Relaxed structures from a DFT study of the aqueous equilibrium [Fe(NH3)5(H2O)]²⁺ + NH3 ⇌ [Fe(NH3)6]²⁺ + H2O

They can include metastable forms and fragments. Learned potentials proposed many of the starting structures.

A dissolved species (1 Fe, 18 H and 6 N atoms, charge +2, quintet), relaxed in B3LYP-D4 in a continuum of water:
25
pbc="F F F"
Fe 0.005 0 0.007
N 1.488 0.421 -1.614
H 2.379 -0.049 -1.434
H 1.704 1.416 -1.715
H 1.178 0.099 -2.535
N 0.869 1.717 1.188
H 0.348 1.913 2.046
H 0.859 2.585 0.646
H 1.841 1.569 1.469
N -1.472 -0.436 1.63
H -2.36 0.044 1.464
H -1.156 -0.141 2.557
H -1.695 -1.432 1.704
N -1.393 1.4 -1.038
H -1.06 2.367 -1.06
H -1.572 1.134 -2.01
H -2.306 1.422 -0.576
N 1.387 -1.412 1.052
H 1.011 -2.361 1.115
H 1.607 -1.124 2.009
H 2.282 -1.49 0.563
N -0.873 -1.692 -1.204
H -0.776 -1.527 -2.209
H -1.872 -1.832 -1.035
H -0.423 -2.592 -1.021

A dissolved species (1 Fe, 18 H and 6 N atoms, charge +2, singlet), relaxed in B3LYP-D4 in a continuum of water:
25
pbc="F F F"
Fe 0.002 -0.001 -0.002
N 1.528 -0.047 1.384
H 2.322 0.54 1.115
H 1.251 0.276 2.315
H 1.915 -0.985 1.524
N -1.378 0.529 1.436
H -2.097 -0.184 1.581
H -0.973 0.702 2.361
H -1.885 1.386 1.195
N -0.377 -1.993 0.377
H 0.353 -2.618 0.026
H -0.449 -2.19 1.379
H -1.252 -2.333 -0.033
N 0.406 1.995 -0.326
H -0.283 2.469 -0.916
H 0.436 2.531 0.546
H 1.311 2.155 -0.777
N -1.515 0.046 -1.398
H -1.939 0.973 -1.498
H -2.29 -0.583 -1.167
H -1.216 -0.222 -2.339
N 1.34 -0.533 -1.478
H 2.27 -0.776 -1.125
H 1.029 -1.347 -2.016
H 1.492 0.209 -2.167

A dissolved species with 12 outer waters (1 Fe, 42 H, 6 N and 12 O atoms, charge +2, quintet), relaxed in B3LYP-D4 in a continuum of water:
61
pbc="F F F"
Fe 0.789 1.563 0.248
N 1.977 1.816 -1.665
H 2.961 1.559 -1.557
H 1.967 2.774 -2.02
H 1.608 1.226 -2.415
N 1.958 3.2 1.187
H 1.436 4.078 1.233
H 2.846 3.412 0.725
H 2.18 2.928 2.152
N -0.444 1.436 2.124
H -1.415 1.228 1.875
H -0.458 2.315 2.644
H -0.135 0.718 2.782
N -0.781 2.854 -0.707
H -0.48 3.825 -0.815
H -1.002 2.503 -1.645
H -1.66 2.875 -0.187
N 2.305 0.11 1.078
H 1.843 -0.763 1.34
H 2.759 0.462 1.923
H 3.047 -0.135 0.42
N -0.298 -0.177 -0.565
H 0.077 -0.454 -1.471
H -1.296 -0.025 -0.699
H -0.211 -0.989 0.042
O -3.063 -2.368 -1.11
H -2.821 -2.232 -0.168
H -2.232 -2.67 -1.543
O -3.484 0.306 -1.705
H -3.344 -0.667 -1.602
H -2.765 0.614 -2.303
O 0.23 -2.302 2.09
H -0.721 -2.064 1.94
H 0.2 -3.176 2.509
O -0.685 -3.143 -2.33
H -0.011 -3.257 -1.605
H -0.731 -4 -2.781
O -2.395 -1.679 1.564
H -2.996 -2.059 2.222
H -2.702 -0.744 1.436
O -3.247 0.856 0.957
H -4.122 1.078 1.307
H -3.369 0.75 -0.022
O 0.393 -0.985 -3.621
H -0.045 -1.811 -3.29
H 0.59 -1.15 -4.555
O 1.242 -3.274 -0.418
H 1.829 -2.612 -0.852
H 0.952 -2.875 0.43
O 1.102 -0.685 4.182
H 0.399 -0.735 4.846
H 0.793 -1.254 3.436
O 2.388 1.763 3.913
H 1.923 0.902 4.025
H 3.034 1.795 4.633
O -1.374 1.177 -3.333
H -1.665 1.46 -4.212
H -0.76 0.423 -3.495
O 2.694 -1.615 -2.089
H 1.968 -1.263 -2.65
H 3.222 -0.844 -1.834
